Relaxed crystal structures

DyPdTl (P-62m), relaxed in PBE:
{"group": "P-62m", "cell": {"a": 7.851, "c": 3.804}, "sites": [["Dy", "3f", 0.4031, 0, 0], ["Pd", "1a", 0, 0, 0], ["Pd", "2d", "1/3", "2/3", 0.5], ["Tl", "3g", 0.7326, 0, 0.5]]}

DyPdAl (P-62m), relaxed in PBE:
{"group": "P-62m", "cell": {"a": 7.228, "c": 3.987}, "sites": [["Dy", "3f", 0.416, 0, 0], ["Pd", "1a", 0, 0, 0], ["Pd", "2d", "1/3", "2/3", 0.5], ["Al", "3g", 0.7602, 0, 0.5]]}

DyPtAl (P-62m), relaxed in PBE:
{"group": "P-62m", "cell": {"a": 7.135, "c": 4.055}, "sites": [["Dy", "3f", 0.4142, 0, 0], ["Pt", "1a", 0, 0, 0], ["Pt", "2d", "1/3", "2/3", 0.5], ["Al", "3g", 0.7599, 0, 0.5]]}

DyPtSn (P-62m), relaxed in PBE:
{"group": "P-62m", "cell": {"a": 7.524, "c": 4.027}, "sites": [["Dy", "3f", 0.4058, 0, 0], ["Pt", "1a", 0, 0, 0], ["Pt", "2d", "1/3", "2/3", 0.5], ["Sn", "3g", 0.7413, 0, 0.5]]}

ScPtSn (P-62m), relaxed in PBE:
{"group": "P-62m", "cell": {"a": 7.45, "c": 3.723}, "sites": [["Sc", "3f", 0.3945, 0, 0], ["Pt", "1a", 0, 0, 0], ["Pt", "2d", "1/3", "2/3", 0.5], ["Sn", "3g", 0.7289, 0, 0.5]]}

Dy3Pt5Al (P-62m), relaxed in PBE:
{"group": "P-62m", "cell": {"a": 7.447, "c": 3.627}, "sites": [["Dy", "3f", 0.4125, 0, 0], ["Al", "1a", 0, 0, 0], ["Pt", "2d", "1/3", "2/3", 0.5], ["Pt", "3g", 0.7616, 0, 0.5]]}

Tm3Pt5Al (P-62m), relaxed in PBE:
{"group": "P-62m", "cell": {"a": 7.418, "c": 3.561}, "sites": [["Tm", "3f", 0.4108, 0, 0], ["Al", "1a", 0, 0, 0], ["Pt", "2d", "1/3", "2/3", 0.5], ["Pt", "3g", 0.759, 0, 0.5]]}
